Relaxed crystal structures

NiZnAl10Ge2 (I4mm), relaxed in PBEsol:
{"group": "I4mm", "cell": {"a": 2.81, "c": 56.1}, "sites": [["Ni", "2a", 0, 0, 0], ["Al", "2a", 0, 0, 0.5267], ["Al", "2a", 0, 0, 0.0636], ["Al", "2a", 0, 0, 0.6004], ["Zn", "2a", 0, 0, 0.1348], ["Al", "2a", 0, 0, 0.6688], ["Al", "2a", 0, 0, 0.2051], ["Al", "2a", 0, 0, 0.7408], ["Ge", "2a", 0, 0, 0.2779], ["Ge", "2a", 0, 0, 0.3271], ["Al", "2a", 0, 0, 0.8641], ["Al", "2a", 0, 0, 0.3999], ["Al", "2a", 0, 0, 0.9366], ["Al", "2a", 0, 0, 0.4735]]}
